Relaxed crystal structures

Mg7Si2Bi2 (R-3m), relaxed in r2SCAN:
{"group": "R-3m", "cell": {"a": 4.562, "c": 44.246}, "sites": [["Mg", "3a", 0, 0, 0], ["Mg", "6c", 0, 0, 0.2699], ["Mg", "6c", 0, 0, 0.4388], ["Mg", "6c", 0, 0, 0.1461], ["Si", "6c", 0, 0, 0.2079], ["Bi", "6c", 0, 0, 0.371]]}

Mg7Si2Bi2 (Fd-3m), relaxed in r2SCAN:
{"group": "Fd-3m", "origin": 2, "cell": {"a": 13.071}, "sites": [["Bi", "16c", 0, 0, 0], ["Si", "16d", 0.5, 0.5, 0.5], ["Mg", "48f", 0.3783, 0.125, 0.125], ["Mg", "8b", 0.375, 0.375, 0.375]]}

Mg7Sn2Bi2 (R-3m), relaxed in r2SCAN:
{"group": "R-3m", "cell": {"a": 4.731, "c": 45.584}, "sites": [["Mg", "3a", 0, 0, 0], ["Mg", "6c", 0, 0, 0.2739], ["Mg", "6c", 0, 0, 0.4353], ["Mg", "6c", 0, 0, 0.1453], ["Sn", "6c", 0, 0, 0.2097], ["Bi", "6c", 0, 0, 0.3695]]}

Ca7Si2Bi2 (R-3m), relaxed in r2SCAN:
{"group": "R-3m", "cell": {"a": 5.104, "c": 48.272}, "sites": [["Ca", "3a", 0, 0, 0], ["Ca", "6c", 0, 0, 0.2753], ["Ca", "6c", 0, 0, 0.4374], ["Ca", "6c", 0, 0, 0.1456], ["Si", "6c", 0, 0, 0.2094], ["Bi", "6c", 0, 0, 0.3694]]}

Ca7Sn2Bi2 (R-3m), relaxed in r2SCAN:
{"group": "R-3m", "cell": {"a": 5.286, "c": 48.572}, "sites": [["Ca", "3a", 0, 0, 0], ["Ca", "6c", 0, 0, 0.281], ["Ca", "6c", 0, 0, 0.4334], ["Ca", "6c", 0, 0, 0.1445], ["Sn", "6c", 0, 0, 0.212], ["Bi", "6c", 0, 0, 0.3665]]}

Sr7Sn2Bi2 (R-3m), relaxed in r2SCAN:
{"group": "R-3m", "cell": {"a": 5.645, "c": 50.137}, "sites": [["Sr", "3a", 0, 0, 0], ["Sr", "6c", 0, 0, 0.2843], ["Sr", "6c", 0, 0, 0.4322], ["Sr", "6c", 0, 0, 0.144], ["Sn", "6c", 0, 0, 0.2131], ["Bi", "6c", 0, 0, 0.3643]]}

Ca7Ge2Bi2 (R-3m), relaxed in r2SCAN:
{"group": "R-3m", "cell": {"a": 5.109, "c": 48.316}, "sites": [["Ca", "3a", 0, 0, 0], ["Ca", "6c", 0, 0, 0.2755], ["Ca", "6c", 0, 0, 0.4373], ["Ca", "6c", 0, 0, 0.1456], ["Ge", "6c", 0, 0, 0.2096], ["Bi", "6c", 0, 0, 0.3693]]}
